Relaxed structures: Fm-3m TiC(100) on P42/mnm GeO2(100)

4 cells of TiC(100) on 3 of GeO2(100), with [001] along [010]; the film is strained by +1.7% and −0.3% in the plane and −0.1% along its normal. The learned potential PET-MAD placed the film on the substrate, for up to three pairs of terminations. DFT then relaxed up to 6 Å on each side of the interface, with the rest of the substrate held and the rest of the film rigid, and the same atoms of each slab alone.

The interface (24 C, 24 Ge, 48 O and 24 Ti atoms), relaxed in r2SCAN+rVV10:
120
Lattice="0 4.3996 0 -8.6258 0 0 0 0 43.2" pbc="T T F"
O -5.751 1.603 6.513
O -2.876 1.603 6.513
O -0.001 1.603 6.513
Ge -7.189 2.125 7.485
Ge -4.314 2.125 7.485
Ge -1.438 2.125 7.485
O -5.75 3.203 8.255
O -2.875 3.203 8.255
O 0 3.203 8.255
O -7.188 0.923 8.87
O -4.313 0.923 8.87
O -1.438 0.923 8.87
Ge -5.75 0.002 9.684
Ge -2.875 0.002 9.684
Ge 0 0.002 9.684
O -7.188 3.545 10.528
O -4.312 3.545 10.528
O -1.437 3.545 10.528
O -5.751 1.345 11.035
O -2.875 1.345 11.035
O 0 1.345 11.035
Ge -7.188 2.2 11.886
Ge -4.313 2.2 11.886
Ge -1.438 2.2 11.886
O -5.751 3.055 12.742
O -2.875 3.055 12.742
O 0 3.055 12.742
O -7.188 0.856 13.23
O -4.313 0.856 13.23
O -1.438 0.856 13.23
Ge -5.751 0 14.086
Ge -2.875 0 14.086
Ge 0 0 14.086
O -7.188 3.544 14.942
O -4.313 3.544 14.942
O -1.438 3.544 14.942
O -5.751 1.344 15.43
O -2.875 1.344 15.43
O 0 1.344 15.43
Ge -7.188 2.2 16.286
Ge -4.313 2.2 16.286
Ge -1.438 2.2 16.286
O -5.751 3.055 17.142
O -2.875 3.055 17.142
O 0 3.055 17.142
O -7.188 0.856 17.63
O -4.313 0.856 17.63
O -1.438 0.856 17.63
Ge -5.751 0 18.486
Ge -2.875 0 18.486
Ge 0 0 18.486
O -4.314 3.552 19.305
O -7.198 3.555 19.368
O -1.423 3.555 19.372
O -5.795 1.367 19.773
O -2.831 1.37 19.768
O -0.001 1.344 19.907
Ge -4.31 2.176 20.553
Ge -7.201 2.201 20.745
Ge -1.427 2.197 20.758
O -5.687 3.034 21.496
O -2.935 3.041 21.491
O -4.311 0.79 21.746
O -8.618 3.06 21.682
O -7.122 0.917 22.158
O -1.506 0.917 22.154
Ge -5.7 4.391 22.736
Ge -2.912 4.393 22.746
Ge -8.569 4.318 23.212
O -6.697 3.381 23.829
O -4.324 0.235 23.934
O -2.005 3.34 23.858
Ti -6.508 2.993 25.771
Ti -2.171 2.994 25.752
Ti -4.34 0.806 25.916
C -6.505 0.858 25.935
C -2.172 0.855 25.937
C -0.023 2.974 25.949
Ti -0.028 0.82 25.98
C -4.345 2.908 25.966
Ti -4.338 3.008 28.047
Ti -6.489 0.797 28.057
C -4.338 0.786 28.062
Ti -2.19 0.797 28.056
C -0.027 0.799 28.06
C -6.494 3.011 28.077
C -2.185 3.011 28.083
Ti -0.027 3.011 28.062
C -6.494 0.806 30.22
Ti -4.339 0.806 30.22
C -2.182 0.805 30.221
Ti -0.025 0.805 30.226
Ti -6.493 2.999 30.2
C -4.339 2.995 30.227
Ti -2.184 2.999 30.201
C -0.025 3 30.221
Ti -6.495 0.803 32.373
C -4.338 0.801 32.38
Ti -2.182 0.803 32.373
C -0.025 0.801 32.38
C -6.494 3.001 32.38
Ti -4.338 3.003 32.373
C -2.182 3.001 32.38
Ti -0.026 3.003 32.373
C -6.496 0.801 34.527
Ti -4.339 0.803 34.513
C -2.183 0.801 34.527
Ti -0.026 0.803 34.513
Ti -6.495 3.003 34.513
C -4.339 3.001 34.527
Ti -2.183 3.003 34.513
C -0.026 3.001 34.527
Ti -6.495 0.801 36.594
Ti -2.182 0.801 36.594
Ti -4.338 3.001 36.594
Ti -0.025 3.001 36.594
C -4.338 0.802 36.691
C -0.025 0.802 36.691
C -6.495 3.002 36.691
C -2.182 3.002 36.691

The strained slab of Fm-3m TiC(100) alone (24 C and 24 Ti atoms), relaxed in r2SCAN+rVV10:
48
Lattice="0 4.3996 0 -8.6258 0 0 0 0 24" pbc="T T F"
C -6.483 0.809 6.61
C -2.171 0.809 6.61
C -4.327 3.009 6.61
C -0.014 3.009 6.61
Ti -4.327 0.809 6.701
Ti -0.014 0.809 6.701
Ti -6.483 3.009 6.701
Ti -2.17 3.009 6.701
Ti -6.483 0.809 8.786
C -4.326 0.809 8.765
Ti -2.17 0.809 8.786
C -0.013 0.809 8.765
C -6.483 3.009 8.765
Ti -4.327 3.009 8.786
C -2.17 3.009 8.765
Ti -0.014 3.009 8.786
C -6.483 0.809 10.915
Ti -4.327 0.809 10.928
C -2.17 0.809 10.915
Ti -0.014 0.809 10.928
Ti -6.483 3.009 10.928
C -4.327 3.009 10.915
Ti -2.17 3.009 10.928
C -0.014 3.009 10.915
Ti -6.483 0.81 13.076
C -4.326 0.808 13.083
Ti -2.171 0.81 13.076
C -0.013 0.808 13.083
C -6.483 3.008 13.083
Ti -4.327 3.01 13.076
C -2.17 3.008 13.083
Ti -0.014 3.01 13.076
C -6.484 0.808 15.23
Ti -4.327 0.81 15.215
C -2.171 0.808 15.23
Ti -0.015 0.81 15.215
Ti -6.484 3.01 15.215
C -4.328 3.008 15.23
Ti -2.171 3.01 15.215
C -0.015 3.008 15.23
Ti -6.483 0.808 17.297
Ti -2.17 0.808 17.297
Ti -4.327 3.008 17.297
Ti -0.014 3.008 17.297
C -4.327 0.809 17.394
C -0.014 0.809 17.394
C -6.483 3.009 17.394
C -2.17 3.009 17.394
